Relaxed structures from a DFT study of Cr on Ni's site at the 1/2⟨110⟩ edge dislocation in Ni (Fm-3m)

They can include metastable forms and reference structures, such as a clean host or a free molecule. Learned potentials proposed many of the starting structures, and made any amorphous part.

The defect in the dipole's cell (CrNi743, net moment 473.3 μB), relaxed in RPBE with the first 502 atoms held:
744
Lattice="39.1815 0 0 0.065 24.6281 2.177 0 0 8.7077" pbc="T T T"
Ni 13.014 1.258 0.639
Ni 28.683 6.847 0.636
Ni 23.668 6.92 0.636
Ni 26.174 6.865 0.636
Ni 31.193 6.863 0.636
Ni 33.701 6.915 0.635
Ni 21.172 7.009 0.636
Ni 36.202 7.001 0.634
Ni 18.698 7.128 0.649
Ni 38.684 7.111 0.64
Ni 26.06 0.731 0.725
Ni 28.665 0.705 0.728
Ni 31.269 0.728 0.726
Ni 23.46 0.802 0.715
Ni 33.866 0.796 0.716
Ni 20.858 0.911 0.698
Ni 36.464 0.9 0.699
Ni 18.248 1.038 0.679
Ni 39.068 1.021 0.682
Ni 15.633 1.165 0.658
Ni 1.95 7.242 0.672
Ni 16.267 7.271 0.694
Ni 4.35 7.377 0.751
Ni 13.881 7.39 0.792
Ni 6.726 7.414 0.866
Ni 9.112 7.386 0.933
Ni 11.504 7.396 0.901
Ni 17.029 3.124 1.344
Ni 3.725 3.226 1.322
Ni 14.4 3.247 1.309
Ni 6.372 3.305 1.284
Ni 9.052 3.316 1.261
Ni 11.738 3.307 1.273
Ni 25.069 15.135 1.347
Ni 24.807 2.797 1.403
Ni 27.382 2.752 1.409
Ni 29.956 2.751 1.409
Ni 32.53 2.794 1.404
Ni 22.227 2.881 1.39
Ni 35.106 2.874 1.392
Ni 19.637 2.994 1.37
Ni 37.691 2.981 1.375
Ni 1.107 3.103 1.352
Ni 24.971 8.947 1.364
Ni 27.45 8.913 1.356
Ni 29.931 8.911 1.356
Ni 32.411 8.943 1.363
Ni 22.498 9.021 1.375
Ni 34.887 9.013 1.372
Ni 20.04 9.131 1.393
Ni 37.35 9.117 1.386
Ni 0.614 9.246 1.412
Ni 17.6 9.268 1.424
Ni 32.336 15.127 1.351
Ni 22.64 15.215 1.405
Ni 34.765 15.207 1.408
Ni 20.211 15.354 1.45
Ni 15.171 9.404 1.471
Ni 12.743 9.474 1.529
Ni 17.768 15.489 1.479
Ni 7.706 5.32 1.839
Ni 10.4 5.315 1.826
Ni 4.979 5.29 1.928
Ni 13.115 5.297 1.888
Ni 28.704 17.22 1.934
Ni 18.449 5.08 2.047
Ni 2.304 5.186 2.016
Ni 15.824 5.208 1.991
Ni 26.314 17.205 1.98
Ni 31.092 17.194 1.988
Ni 26.131 4.813 2.101
Ni 28.675 4.793 2.104
Ni 31.219 4.811 2.102
Ni 23.583 4.872 2.093
Ni 33.765 4.868 2.095
Ni 21.026 4.964 2.076
Ni 36.318 4.956 2.081
Ni 38.884 5.065 2.058
Ni 23.775 11.042 2.103
Ni 26.235 10.99 2.083
Ni 28.695 10.974 2.074
Ni 31.156 10.986 2.083
Ni 33.618 11.035 2.101
Ni 21.322 11.14 2.126
Ni 36.073 11.129 2.122
Ni 23.938 17.223 2.092
Ni 33.468 17.216 2.102
Ni 18.88 11.273 2.152
Ni 16.441 11.41 2.183
Ni 21.547 17.353 2.184
Ni 19.109 17.493 2.223
Ni 27.405 23.308 2.239
Ni 30.05 23.306 2.238
Ni 24.772 23.355 2.228
Ni 32.679 23.351 2.227
Ni 35.293 23.446 2.207
Ni 22.154 23.455 2.208
Ni 19.539 23.582 2.188
Ni 16.931 23.709 2.169
Ni 16.941 1.103 2.846
Ni 14.324 1.217 2.825
Ni 29.938 6.85 2.813
Ni 24.92 6.888 2.813
Ni 27.428 6.852 2.813
Ni 32.447 6.885 2.813
Ni 22.418 6.961 2.812
Ni 34.953 6.954 2.812
Ni 19.931 7.065 2.817
Ni 37.446 7.053 2.812
Ni 0.732 7.174 2.829
Ni 17.476 7.196 2.843
Ni 27.479 13.049 2.788
Ni 29.92 13.046 2.789
Ni 25.035 13.074 2.814
Ni 32.365 13.067 2.815
Ni 34.812 13.142 2.85
Ni 22.589 13.151 2.85
Ni 27.362 0.712 2.904
Ni 29.968 0.711 2.905
Ni 24.76 0.761 2.898
Ni 32.568 0.757 2.899
Ni 35.164 0.845 2.885
Ni 22.16 0.853 2.884
Ni 19.554 0.973 2.865
Ni 37.765 0.959 2.868
Ni 3.156 7.313 2.882
Ni 15.07 7.342 2.914
Ni 20.15 13.279 2.883
Ni 17.709 13.417 2.911
Ni 5.539 7.412 2.986
Ni 12.693 7.405 3.028
Ni 20.642 19.477 3.014
Ni 18.051 19.599 2.978
Ni 7.917 7.398 3.088
Ni 10.31 7.385 3.107
Ni 34.149 19.347 3.078
Ni 23.295 19.355 3.089
Ni 26.022 19.294 3.191
Ni 28.723 19.287 3.222
Ni 31.426 19.287 3.182
Ni 7.709 3.316 3.446
Ni 10.396 3.313 3.439
Ni 38.988 3.041 3.541
Ni 18.335 3.058 3.535
Ni 2.413 3.166 3.515
Ni 15.718 3.189 3.505
Ni 5.044 3.275 3.48
Ni 13.074 3.287 3.467
Ni 26.21 8.926 3.536
Ni 28.69 8.908 3.532
Ni 31.171 8.923 3.536
Ni 23.733 8.979 3.546
Ni 33.65 8.973 3.544
Ni 26.282 15.124 3.499
Ni 28.702 15.123 3.478
Ni 31.123 15.117 3.502
Ni 28.669 2.746 3.586
Ni 23.518 2.835 3.574
Ni 26.095 2.769 3.584
Ni 31.243 2.767 3.585
Ni 33.817 2.83 3.576
Ni 20.934 2.935 3.558
Ni 36.397 2.925 3.561
Ni 21.267 9.072 3.56
Ni 36.121 9.061 3.555
Ni 18.818 9.197 3.583
Ni 38.576 9.179 3.574
Ni 16.385 9.34 3.623
Ni 23.854 15.164 3.553
Ni 33.551 15.156 3.557
Ni 21.427 15.282 3.606
Ni 35.98 15.273 3.609
Ni 18.992 15.424 3.644
Ni 13.957 9.45 3.677
Ni 16.54 15.546 3.665
Ni 32.739 21.32 3.747
Ni 22.068 21.431 3.714
Ni 35.373 21.423 3.711
Ni 19.453 21.563 3.685
Ni 16.857 21.684 3.663
Ni 24.708 21.325 3.751
Ni 27.382 21.292 3.781
Ni 30.07 21.288 3.779
Ni 9.055 5.318 4.001
Ni 11.751 5.312 4.023
Ni 6.346 5.315 4.052
Ni 14.48 5.262 4.12
Ni 27.507 17.217 4.121
Ni 29.9 17.211 4.126
Ni 19.742 5.019 4.241
Ni 37.598 5.008 4.248
Ni 0.997 5.125 4.218
Ni 17.145 5.144 4.201
Ni 3.63 5.245 4.156
Ni 25.125 17.199 4.21
Ni 32.28 17.189 4.22
Ni 24.858 4.838 4.275
Ni 27.404 4.798 4.28
Ni 29.947 4.797 4.28
Ni 32.491 4.835 4.277
Ni 22.306 4.915 4.263
Ni 35.04 4.909 4.266
Ni 25.005 11.011 4.269
Ni 27.465 10.979 4.253
Ni 29.926 10.977 4.254
Ni 32.387 11.005 4.269
Ni 22.548 11.086 4.291
Ni 34.847 11.077 4.288
Ni 20.1 11.204 4.315
Ni 37.297 11.19 4.31
Ni 17.661 11.343 4.344
Ni 22.747 17.28 4.322
Ni 34.66 17.274 4.329
Ni 15.63 23.765 4.337
Ni 15.22 11.467 4.377
Ni 20.335 17.426 4.386
Ni 17.874 17.554 4.407
Ni 26.086 23.325 4.412
Ni 28.728 23.302 4.417
Ni 31.367 23.322 4.411
Ni 23.463 23.399 4.395
Ni 33.986 23.393 4.394
Ni 20.846 23.517 4.375
Ni 36.598 23.506 4.375
Ni 18.234 23.647 4.355
Ni 18.248 1.038 5.032
Ni 39.068 1.021 5.036
Ni 15.633 1.165 5.012
Ni 13.014 1.258 4.993
Ni 28.683 6.847 4.99
Ni 23.668 6.92 4.989
Ni 26.174 6.865 4.99
Ni 31.193 6.863 4.99
Ni 33.701 6.915 4.989
Ni 21.172 7.009 4.99
Ni 36.202 7.001 4.988
Ni 18.698 7.128 5.003
Ni 38.684 7.111 4.994
Ni 1.95 7.242 5.026
Ni 16.267 7.271 5.048
Ni 28.699 13.046 4.962
Ni 23.811 13.104 5.009
Ni 26.257 13.056 4.975
Ni 31.142 13.051 4.976
Ni 33.589 13.097 5.01
Ni 21.369 13.211 5.044
Ni 36.033 13.2 5.043
Ni 26.06 0.731 5.079
Ni 28.665 0.706 5.082
Ni 31.269 0.728 5.08
Ni 23.46 0.802 5.069
Ni 33.866 0.796 5.069
Ni 20.858 0.911 5.052
Ni 36.464 0.9 5.053
Ni 4.35 7.376 5.105
Ni 13.881 7.39 5.146
Ni 18.93 13.349 5.075
Ni 16.486 13.479 5.1
Ni 16.768 19.653 5.144
Ni 6.726 7.414 5.22
Ni 21.957 19.413 5.221
Ni 35.48 19.403 5.214
Ni 19.341 19.54 5.171
Ni 9.112 7.386 5.287
Ni 11.504 7.395 5.255
Ni 24.656 19.314 5.321
Ni 32.793 19.306 5.309
Ni 27.377 19.29 5.393
Ni 30.069 19.285 5.389
Ni 6.372 3.305 5.638
Ni 9.051 3.316 5.615
Ni 11.738 3.307 5.626
Ni 22.227 2.881 5.744
Ni 35.106 2.874 5.746
Ni 19.637 2.994 5.724
Ni 37.691 2.981 5.728
Ni 1.107 3.103 5.706
Ni 17.029 3.124 5.698
Ni 3.725 3.226 5.675
Ni 14.4 3.247 5.663
Ni 24.971 8.947 5.717
Ni 27.45 8.913 5.71
Ni 29.931 8.911 5.71
Ni 32.411 8.943 5.716
Ni 22.498 9.021 5.729
Ni 34.887 9.013 5.726
Ni 20.04 9.131 5.746
Ni 37.35 9.117 5.739
Ni 25.069 15.135 5.701
Ni 27.492 15.124 5.66
Ni 29.911 15.119 5.662
Ni 32.336 15.127 5.705
Ni 24.807 2.797 5.757
Ni 27.382 2.752 5.762
Ni 29.956 2.751 5.763
Ni 32.53 2.794 5.758
Ni 0.614 9.246 5.765
Ni 17.6 9.268 5.778
Ni 15.171 9.404 5.825
Ni 22.64 15.215 5.758
Ni 34.765 15.207 5.761
Ni 20.211 15.354 5.804
Ni 17.768 15.489 5.833
Ni 18.153 21.625 5.85
Ni 12.743 9.474 5.883
Ni 26.041 21.301 5.946
Ni 31.409 21.295 5.943
Ni 23.384 21.371 5.908
Ni 34.06 21.365 5.905
Ni 20.758 21.497 5.875
Ni 28.726 21.289 5.962
Ni 7.706 5.32 6.193
Ni 10.4 5.315 6.18
Ni 13.115 5.297 6.241
Ni 15.824 5.208 6.345
Ni 4.98 5.29 6.282
Ni 26.314 17.205 6.333
Ni 28.704 17.22 6.288
Ni 31.092 17.194 6.342
Ni 23.583 4.872 6.447
Ni 33.765 4.868 6.449
Ni 21.026 4.964 6.43
Ni 36.318 4.956 6.435
Ni 18.449 5.08 6.401
Ni 38.884 5.065 6.412
Ni 2.304 5.186 6.37
Ni 26.235 10.99 6.437
Ni 28.695 10.974 6.428
Ni 31.156 10.986 6.437
Ni 23.938 17.223 6.446
Ni 26.131 4.813 6.455
Ni 28.675 4.793 6.458
Ni 31.219 4.811 6.456
Ni 23.775 11.042 6.457
Ni 33.618 11.035 6.455
Ni 21.322 11.14 6.479
Ni 36.073 11.129 6.476
Ni 18.88 11.273 6.506
Ni 16.441 11.41 6.537
Ni 33.468 17.216 6.456
Ni 21.547 17.353 6.537
Ni 19.539 23.582 6.542
Ni 16.931 23.709 6.523
Ni 19.109 17.493 6.577
Ni 27.405 23.308 6.593
Ni 30.05 23.306 6.592
Ni 24.772 23.355 6.582
Ni 32.679 23.351 6.581
Ni 35.293 23.446 6.561
Ni 22.154 23.455 6.562
Ni 27.479 13.049 7.142
Ni 29.92 13.046 7.142
Ni 35.164 0.845 7.239
Ni 22.16 0.853 7.238
Ni 19.554 0.973 7.219
Ni 37.765 0.959 7.222
Ni 16.941 1.103 7.2
Ni 14.324 1.217 7.179
Ni 29.938 6.85 7.167
Ni 24.92 6.888 7.167
Ni 27.428 6.852 7.167
Ni 32.447 6.885 7.167
Ni 22.418 6.961 7.166
Ni 34.953 6.954 7.166
Ni 19.931 7.065 7.171
Ni 37.446 7.053 7.167
Ni 0.732 7.174 7.183
Ni 17.476 7.196 7.197
Ni 3.156 7.313 7.236
Ni 25.035 13.074 7.168
Ni 32.365 13.067 7.169
Ni 34.812 13.142 7.204
Ni 22.589 13.151 7.204
Ni 20.15 13.279 7.237
Ni 27.362 0.712 7.258
Ni 29.968 0.711 7.259
Ni 24.76 0.761 7.252
Ni 32.568 0.757 7.253
Ni 15.07 7.342 7.268
Ni 5.539 7.412 7.34
Ni 17.709 13.417 7.265
Ni 18.051 19.599 7.332
Ni 7.917 7.398 7.442
Ni 12.694 7.405 7.382
Ni 34.149 19.347 7.432
Ni 23.294 19.354 7.442
Ni 20.642 19.477 7.368
Ni 10.31 7.385 7.461
Ni 26.022 19.294 7.545
Ni 31.426 19.287 7.536
Ni 28.723 19.288 7.576
Ni 5.044 3.275 7.834
Ni 7.709 3.316 7.8
Ni 10.396 3.314 7.793
Ni 13.074 3.287 7.821
Ni 28.702 15.123 7.833
Ni 28.669 2.746 7.94
Ni 23.518 2.835 7.928
Ni 26.095 2.769 7.938
Ni 31.243 2.767 7.939
Ni 33.817 2.83 7.93
Ni 20.934 2.935 7.912
Ni 36.397 2.925 7.915
Ni 38.988 3.041 7.895
Ni 18.335 3.058 7.889
Ni 2.413 3.167 7.869
Ni 15.718 3.19 7.859
Ni 26.21 8.926 7.89
Ni 28.69 8.908 7.886
Ni 31.171 8.923 7.89
Ni 23.733 8.979 7.9
Ni 33.65 8.973 7.898
Ni 21.267 9.072 7.914
Ni 36.121 9.061 7.909
Ni 18.818 9.197 7.937
Ni 38.576 9.179 7.928
Ni 26.282 15.124 7.853
Ni 31.123 15.117 7.856
Ni 23.854 15.164 7.907
Ni 33.551 15.156 7.911
Ni 16.385 9.34 7.977
Ni 13.957 9.45 8.031
Ni 21.427 15.282 7.961
Ni 35.98 15.273 7.963
Ni 18.992 15.424 7.998
Ni 16.54 15.546 8.019
Ni 19.453 21.563 8.038
Ni 16.857 21.684 8.016
Ni 24.707 21.325 8.105
Ni 27.382 21.292 8.135
Ni 30.069 21.288 8.133
Ni 32.739 21.32 8.101
Ni 22.068 21.431 8.067
Ni 35.373 21.423 8.065
Ni 6.346 5.315 8.406
Ni 9.054 5.318 8.355
Ni 11.751 5.312 8.377
Ni 3.63 5.245 8.51
Ni 14.48 5.262 8.474
Ni 27.507 17.217 8.475
Ni 29.901 17.211 8.48
Ni 24.858 4.838 8.629
Ni 27.404 4.798 8.634
Ni 29.947 4.797 8.635
Ni 32.491 4.835 8.631
Ni 22.306 4.915 8.617
Ni 35.04 4.909 8.62
Ni 19.742 5.019 8.595
Ni 37.598 5.008 8.602
Ni 0.997 5.125 8.572
Ni 17.145 5.144 8.556
Ni 25.005 11.011 8.623
Ni 27.465 10.979 8.608
Ni 29.926 10.976 8.608
Ni 32.387 11.005 8.623
Ni 22.548 11.086 8.645
Ni 34.847 11.077 8.642
Ni 25.125 17.2 8.564
Ni 32.28 17.189 8.575
Ni 20.1 11.204 8.669
Ni 37.297 11.19 8.664
Ni 17.661 11.343 8.698
Ni 15.22 11.467 8.731
Ni 22.747 17.28 8.676
Ni 34.66 17.274 8.683
Ni 20.335 17.426 8.74
Ni 23.463 23.399 8.749
Ni 33.986 23.393 8.749
Ni 20.846 23.517 8.729
Ni 36.598 23.506 8.729
Ni 18.234 23.647 8.709
Ni 15.63 23.765 8.691
Ni 17.874 17.554 8.761
Ni 26.086 23.325 8.766
Ni 28.728 23.303 8.771
Ni 31.367 23.322 8.765
Ni 28.699 13.046 9.315
Ni 26.258 13.056 9.329
Ni 31.142 13.051 9.331
Ni 23.811 13.104 9.363
Ni 33.589 13.097 9.364
Ni 21.369 13.211 9.398
Ni 36.033 13.2 9.397
Ni 18.93 13.349 9.429
Ni 16.486 13.479 9.454
Ni 19.341 19.54 9.525
Ni 16.768 19.653 9.498
Ni 21.957 19.413 9.576
Ni 35.48 19.403 9.569
Ni 24.656 19.314 9.675
Ni 27.377 19.289 9.747
Ni 30.069 19.285 9.744
Ni 32.793 19.306 9.663
Ni 27.492 15.124 10.014
Ni 29.911 15.119 10.016
Ni 20.758 21.497 10.229
Ni 18.153 21.625 10.204
Ni 26.041 21.301 10.3
Ni 28.726 21.289 10.316
Ni 31.409 21.295 10.297
Ni 23.384 21.371 10.262
Ni 34.06 21.365 10.259
Ni 5.108 1.245 0.643
Ni 7.734 1.296 0.63
Ni 10.379 1.299 0.629
Ni 2.495 1.144 0.663
Ni 3.046 9.381 1.454
Ni 5.475 9.472 1.51
Ni 37.195 15.341 1.452
Ni 0.457 15.472 1.48
Ni 2.917 15.579 1.495
Ni 15.309 15.595 1.495
Ni 5.391 15.652 1.505
Ni 7.876 15.689 1.512
Ni 10.357 15.692 1.513
Ni 12.835 15.663 1.506
Ni 7.901 9.486 1.558
Ni 10.321 9.48 1.565
Ni 38.518 11.255 2.146
Ni 6.521 23.872 2.142
Ni 9.124 23.9 2.14
Ni 11.729 23.88 2.142
Ni 1.777 11.388 2.175
Ni 4.22 11.497 2.209
Ni 6.667 11.549 2.243
Ni 13.998 11.509 2.218
Ni 35.861 17.344 2.189
Ni 38.299 17.478 2.226
Ni 1.592 17.591 2.234
Ni 16.633 17.608 2.233
Ni 4.097 17.68 2.234
Cr 6.608 17.737 2.233
Ni 11.637 17.743 2.233
Ni 14.139 17.693 2.233
Ni 9.122 17.758 2.233
Ni 37.902 23.568 2.189
Ni 1.325 23.69 2.171
Ni 3.923 23.798 2.154
Ni 14.33 23.814 2.152
Ni 9.111 11.558 2.261
Ni 11.552 11.551 2.251
Ni 1.189 1.083 2.85
Ni 3.801 1.199 2.83
Ni 6.419 1.277 2.812
Ni 9.055 1.303 2.806
Ni 11.7 1.285 2.81
Ni 37.252 13.266 2.881
Ni 0.512 13.399 2.909
Ni 2.961 13.516 2.931
Ni 15.26 13.531 2.934
Ni 5.303 19.765 2.947
Ni 7.852 19.808 2.943
Ni 10.396 19.81 2.942
Ni 12.94 19.774 2.947
Ni 5.42 13.591 2.952
Ni 7.881 13.624 2.969
Ni 10.342 13.628 2.97
Ni 12.802 13.6 2.956
Ni 36.79 19.465 3.01
Ni 0.194 19.583 2.978
Ni 2.752 19.686 2.958
Ni 15.49 19.702 2.958
Ni 1.832 9.315 3.608
Ni 38.415 15.409 3.645
Ni 3.969 21.772 3.65
Ni 6.55 21.835 3.637
Ni 11.698 21.841 3.638
Ni 14.274 21.78 3.647
Ni 9.13 21.867 3.638
Ni 4.26 9.437 3.658
Ni 6.689 9.486 3.715
Ni 9.111 9.482 3.744
Ni 11.531 9.481 3.729
Ni 1.686 15.53 3.665
Ni 4.155 15.623 3.678
Ni 14.072 15.634 3.678
Ni 6.633 15.675 3.689
Ni 9.114 15.697 3.691
Ni 11.595 15.683 3.687
Ni 37.982 21.548 3.684
Ni 1.393 21.667 3.664
Ni 0.557 11.322 4.337
Ni 2.622 23.75 4.341
Ni 5.221 23.84 4.324
Ni 7.822 23.892 4.317
Ni 10.429 23.898 4.319
Ni 13.03 23.852 4.323
Ni 2.997 11.449 4.368
Ni 5.444 11.531 4.403
Ni 12.774 11.536 4.413
Ni 7.89 11.557 4.433
Ni 10.331 11.557 4.436
Ni 37.076 17.414 4.39
Ni 0.356 17.538 4.409
Ni 2.845 17.64 4.409
Ni 5.352 17.713 4.412
Ni 12.883 17.723 4.41
Ni 15.386 17.655 4.411
Ni 7.865 17.752 4.412
Ni 10.377 17.756 4.408
Ni 39.204 23.63 4.357
Ni 2.495 1.143 5.017
Ni 5.108 1.245 4.997
Ni 7.734 1.296 4.984
Ni 10.379 1.298 4.983
Ni 38.472 13.333 5.072
Ni 1.735 13.461 5.097
Ni 4.19 13.561 5.119
Ni 6.651 13.607 5.143
Ni 9.111 13.631 5.148
Ni 11.572 13.618 5.141
Ni 14.032 13.571 5.122
Ni 1.475 19.637 5.144
Ni 4.028 19.728 5.129
Ni 14.213 19.742 5.129
Ni 6.578 19.788 5.119
Ni 9.124 19.813 5.119
Ni 11.667 19.796 5.121
Ni 38.088 19.525 5.168
Ni 3.046 9.381 5.808
Ni 37.195 15.342 5.806
Ni 0.457 15.472 5.834
Ni 2.918 15.581 5.849
Ni 15.308 15.595 5.849
Ni 2.685 21.719 5.832
Ni 15.564 21.736 5.831
Ni 5.263 21.803 5.817
Ni 12.986 21.816 5.819
Ni 7.837 21.851 5.811
Ni 10.411 21.856 5.814
Ni 5.475 9.472 5.864
Ni 7.901 9.486 5.911
Ni 10.321 9.481 5.919
Ni 5.393 15.655 5.862
Ni 7.874 15.691 5.869
Ni 10.355 15.694 5.866
Ni 12.835 15.663 5.86
Ni 36.68 21.485 5.874
Ni 0.099 21.609 5.85
Ni 38.518 11.255 6.5
Ni 1.776 11.388 6.529
Ni 35.861 17.345 6.543
Ni 37.902 23.568 6.543
Ni 1.324 23.69 6.526
Ni 3.924 23.797 6.508
Ni 14.33 23.814 6.506
Ni 6.521 23.873 6.494
Ni 9.123 23.899 6.493
Ni 11.73 23.88 6.497
Ni 4.22 11.498 6.562
Ni 6.667 11.547 6.599
Ni 13.998 11.509 6.572
Ni 9.111 11.559 6.615
Ni 11.552 11.55 6.604
Ni 38.303 17.478 6.579
Ni 1.599 17.591 6.588
Ni 16.632 17.608 6.587
Ni 4.091 17.68 6.587
Ni 6.608 17.737 6.587
Ni 11.629 17.744 6.587
Ni 14.135 17.693 6.587
Ni 9.128 17.758 6.587
Ni 1.19 1.083 7.204
Ni 3.801 1.199 7.184
Ni 6.419 1.277 7.166
Ni 9.056 1.302 7.159
Ni 11.699 1.285 7.163
Ni 37.252 13.266 7.235
Ni 0.512 13.399 7.262
Ni 2.961 13.515 7.285
Ni 15.26 13.531 7.288
Ni 5.419 13.593 7.307
Ni 7.882 13.626 7.323
Ni 10.342 13.627 7.324
Ni 12.803 13.599 7.309
Ni 0.194 19.583 7.331
Ni 2.755 19.685 7.313
Ni 15.489 19.701 7.312
Ni 5.305 19.762 7.298
Ni 7.85 19.805 7.293
Ni 10.394 19.809 7.297
Ni 12.939 19.773 7.301
Ni 36.791 19.465 7.364
Ni 1.831 9.314 7.962
Ni 4.26 9.437 8.011
Ni 38.415 15.409 7.999
Ni 1.685 15.53 8.019
Ni 4.153 15.621 8.031
Ni 14.073 15.634 8.032
Ni 6.633 15.678 8.042
Ni 9.117 15.696 8.044
Ni 11.596 15.682 8.041
Ni 37.983 21.548 8.038
Ni 1.394 21.666 8.018
Ni 3.976 21.764 8.001
Ni 6.55 21.839 7.985
Ni 11.698 21.841 7.992
Ni 14.274 21.78 8.001
Ni 9.123 21.858 7.989
Ni 6.689 9.486 8.068
Ni 9.111 9.481 8.097
Ni 11.531 9.48 8.083
Ni 0.556 11.322 8.691
Ni 2.996 11.446 8.721
Ni 37.076 17.414 8.743
Ni 39.205 23.63 8.711
Ni 2.625 23.746 8.693
Ni 5.222 23.84 8.678
Ni 7.821 23.891 8.671
Ni 10.426 23.895 8.671
Ni 13.03 23.852 8.677
Ni 5.443 11.53 8.758
Ni 12.775 11.536 8.767
Ni 7.89 11.557 8.786
Ni 10.332 11.553 8.79
Ni 0.356 17.538 8.763
Ni 2.845 17.639 8.767
Ni 5.352 17.713 8.762
Ni 12.883 17.723 8.764
Ni 15.386 17.655 8.764
Ni 7.865 17.752 8.762
Ni 10.377 17.754 8.766
Ni 38.472 13.333 9.426
Ni 1.734 13.46 9.451
Ni 4.185 13.552 9.47
Ni 6.65 13.612 9.492
Ni 9.116 13.622 9.5
Ni 11.573 13.617 9.495
Ni 14.032 13.571 9.476
Ni 38.088 19.525 9.522
Ni 1.476 19.636 9.498
Ni 4.031 19.727 9.482
Ni 14.213 19.741 9.483
Ni 6.578 19.791 9.472
Ni 9.122 19.812 9.472
Ni 11.666 19.796 9.475
Ni 36.68 21.485 10.227
Ni 0.099 21.609 10.204
Ni 2.686 21.718 10.185
Ni 15.564 21.736 10.184
Ni 5.263 21.805 10.172
Ni 12.986 21.816 10.172
Ni 7.837 21.853 10.166
Ni 10.41 21.855 10.167
